Relaxed surfaces of CdTiO3 (Pnma)

Miller indices refer to the conventional cell with roughly a = 5.4 Å, b = 7.6 Å, c = 5.3 Å. A slab's termination, or an adsorbate's site, needn't be the most stable one. Unless it was free, the lattice is the bulk crystal's, which may come from another functional.

A (100) slab (8 Cd, 24 O and 8 Ti atoms), relaxed in r2SCAN:
40
Lattice="5.3073 0 0 0 7.6228 0 0 0 25.0472" pbc="T T F"
O 3.718 3.89 7.487
O 3.718 7.544 7.487
Cd 2.637 5.717 8.109
O 0.456 5.717 8.162
Cd 2.804 1.906 8.309
Ti 5.141 3.912 8.596
Ti 5.141 7.523 8.596
O 5.137 1.906 8.656
O 1.714 0.229 9.412
O 1.714 3.583 9.412
O 4.31 4.208 10.16
O 4.31 7.227 10.16
Cd 5.28 1.906 11.031
Ti 2.51 3.841 11.069
O 2.163 5.717 11.093
Ti 2.51 7.593 11.069
O 3.088 1.906 11.199
Cd 5.213 5.717 11.58
O 1.066 0.348 12.221
O 1.066 3.463 12.221
O 3.72 4.16 12.827
O 3.72 7.274 12.827
Cd 2.56 1.906 13.467
O 0.434 5.717 13.848
Ti 5.164 0.03 13.978
O 4.816 1.906 13.954
Ti 5.164 3.781 13.978
Cd 2.626 5.717 14.016
O 1.656 0.396 14.887
O 1.656 3.415 14.887
O 4.368 4.04 15.635
O 4.368 7.394 15.635
O 2.484 5.717 16.391
Ti 2.487 0.1 16.451
Ti 2.487 3.711 16.451
Cd 0.151 5.717 16.738
O 3.11 1.906 16.885
Cd 5.291 1.906 16.939
O 1.065 0.078 17.56
O 1.065 3.733 17.56

A (120) slab (16 Cd, 48 O and 16 Ti atoms), relaxed in r2SCAN with the first 28 atoms held:
80
Lattice="5.3073 0 0 0 13.2616 0 0 0 26.8705" pbc="T T F"
O 4.823 3.501 11.186
Cd 2.703 10.185 11.223
O 1.066 1.171 11.433
O 3.719 8.214 11.723
O 1.066 7.384 12.028
O 3.719 1.166 12.318
Cd 0.049 5.414 12.529
O 2.17 12.097 12.566
Ti 0 2.278 12.656
O 3.138 5.721 12.745
Ti 0 8.909 12.656
Cd 5.258 12.405 12.782
O 1.588 3.391 12.993
O 4.242 10.434 13.283
O 1.588 9.604 13.588
O 4.242 3.386 13.878
O 0.484 1.055 14.125
Cd 2.605 7.634 14.088
Ti 2.654 4.498 14.215
Ti 2.654 11.129 14.215
Cd 2.703 1.363 14.341
O 4.823 7.941 14.304
O 1.066 5.611 14.552
O 3.719 12.654 14.842
O 1.066 11.824 15.147
O 3.719 5.606 15.437
Cd 0.049 9.854 15.648
O 2.17 3.275 15.685
O 3.055 7.821 6.935
O 2.463 1.076 6.997
Cd 2.556 12.332 7.742
Cd 2.796 5.878 7.805
O 0.657 5.474 7.989
O 1.439 10.372 8.05
Ti 2.558 2.335 8.194
Ti 2.616 8.932 8.198
O 4.716 12.343 8.183
O 3.64 3.885 8.258
O 0.89 2.814 8.799
O 4.097 9.705 9.005
Ti 5.283 4.524 9.249
Ti 0.081 11.169 9.355
Cd 5.297 0.907 9.475
O 2.054 7.782 9.521
O 3.144 1.415 9.685
Cd 5.206 7.908 9.823
O 1.587 12.325 9.841
O 4.115 6.004 9.997
O 1.538 5.163 10.505
O 4.186 12.142 10.758
O 0.534 9.905 11.011
Cd 2.643 3.268 11.065
Ti 2.6 6.584 11.088
Ti 2.656 0.022 11.164
Ti 0.002 6.755 15.707
Ti 5.253 0.192 15.782
Cd 5.296 3.509 15.805
O 3.187 10.133 15.859
O 1.532 7.896 16.112
O 4.192 1.614 16.366
O 1.461 0.773 16.874
O 4.24 7.713 17.03
Cd 2.553 12.13 17.047
O 0.491 5.362 17.186
O 4.708 12.256 17.35
Cd 2.643 5.869 17.395
Ti 2.734 8.869 17.515
Ti 2.629 2.252 17.621
O 1.444 10.334 17.866
O 3.544 3.963 18.072
O 0.986 2.892 18.612
Ti 5.212 4.442 18.676
O 2.062 7.695 18.688
Ti 5.269 11.106 18.673
O 4.093 9.667 18.821
O 3.31 1.303 18.882
Cd 0.142 0.898 19.065
Cd 5.21 7.707 19.129
O 5.117 5.701 19.873
O 0.402 12.217 19.936

A (001) slab (8 Cd, 24 O and 8 Ti atoms), relaxed in r2SCAN with the first 16 atoms held:
40
Lattice="5.4259 0 0 0 7.6228 0 0 0 24.7925" pbc="T T F"
O 2.869 5.717 10.585
Cd 0.22 1.906 11.02
Ti 2.713 0 11.069
Ti 2.713 3.811 11.069
Cd 5.206 5.717 11.119
O 2.557 1.906 11.554
O 1.104 4.175 12.135
O 1.104 7.259 12.135
O 3.817 4.175 12.657
O 3.817 7.259 12.657
O 5.27 1.906 13.239
Ti 0 0 13.723
Ti 0 3.811 13.723
Cd 2.493 5.717 13.674
Cd 2.933 1.906 13.772
O 0.156 5.717 14.207
O 3.707 3.881 7.542
O 3.707 7.553 7.542
O 0.223 1.906 7.907
Cd 2.626 1.906 8.165
Cd 2.595 5.717 8.323
Ti 5.245 0.069 8.443
Ti 5.245 3.743 8.443
O 0.31 5.717 8.381
O 1.699 0.292 9.489
O 1.699 3.519 9.489
O 4.454 0.275 10.08
O 4.454 3.537 10.08
O 1.741 0.275 14.713
O 1.741 3.537 14.713
O 4.412 0.292 15.303
O 4.412 3.519 15.303
Ti 2.532 0.069 16.349
Ti 2.532 3.743 16.349
O 3.023 5.717 16.411
Cd 5.308 5.717 16.469
Cd 5.339 1.906 16.628
O 2.936 1.906 16.885
O 0.994 3.881 17.25
O 0.994 7.553 17.25

A (121) slab (16 Cd, 48 O and 16 Ti atoms), relaxed in r2SCAN with the first 32 atoms held:
80
Lattice="7.59 0 0 -0.1677 10.7558 0 0 0 25.1194" pbc="T T F"
O 0.044 4.063 10.702
Cd 3.687 1.459 11.131
Cd 7.551 1.508 11.081
Ti 1.939 4.064 11.215
Ti 5.734 4.064 11.215
O -0.044 8.928 11.216
Ti 1.856 9.442 11.215
Ti 5.651 9.442 11.215
O 3.755 9.956 11.214
Cd 3.918 6.62 11.349
Cd 0.192 6.669 11.299
O 3.835 4.066 11.729
O 5.962 5.736 12.237
O 1.618 2.461 12.31
O 2.26 7.853 12.296
O 6.268 0.204 12.392
O 1.49 5.247 12.728
O 6.139 2.991 12.809
O 5.33 8.354 12.823
O 1.628 10.472 12.882
O 3.923 1.386 13.39
Cd 7.398 9.538 13.82
Cd 3.672 9.588 13.77
Ti 2.023 1.387 13.904
Ti 5.818 1.387 13.904
O 3.835 6.252 13.905
Ti 1.939 6.765 13.904
Ti 5.734 6.765 13.904
O 0.044 7.279 13.903
Cd 0.207 3.943 14.038
Cd 4.07 3.993 13.988
O 0.124 1.389 14.418
O 5.505 3.071 7.605
O 5.587 8.509 7.589
O 1.572 10.442 7.566
O 1.648 4.979 7.671
O 3.702 6.639 8.042
Cd 3.723 4.161 8.314
O 3.909 0.964 8.371
O 0.1 1.78 8.407
Cd 7.372 4.114 8.386
Cd 3.698 9.465 8.359
Cd -0.044 9.284 8.515
Ti 1.854 1.138 8.576
Ti 5.671 1.563 8.599
Ti 1.897 6.519 8.595
Ti 5.525 7.016 8.585
O -0.104 6.816 8.666
O 2.033 8.438 9.488
O 5.386 5.108 9.594
O 5.976 10.526 9.6
O 2.425 2.926 9.684
O 5.22 7.875 10.149
O 1.656 0.326 10.215
O 2.17 5.754 10.23
O 5.522 2.362 10.251
O 2.236 3.09 14.868
O 6.102 5.126 14.904
O 5.42 10.453 14.89
O 2.37 8.332 14.97
O 5.333 2.525 15.435
O 2.372 0.344 15.526
O 1.614 5.681 15.519
O 5.557 7.769 15.632
Ti 2.087 3.888 16.52
Ti 5.904 4.313 16.543
Ti 2.065 9.191 16.535
O 0.104 9.392 16.453
Ti 5.693 9.688 16.525
Cd 0.044 6.923 16.605
Cd 0.386 1.338 16.733
O 0.068 3.671 16.712
O 3.849 4.487 16.748
Cd 4.035 1.291 16.806
Cd 3.892 6.742 16.76
O 3.888 9.568 17.077
O 6.11 0.473 17.449
O 2.253 2.38 17.514
O 2.003 7.699 17.53
O 6.018 5.765 17.553
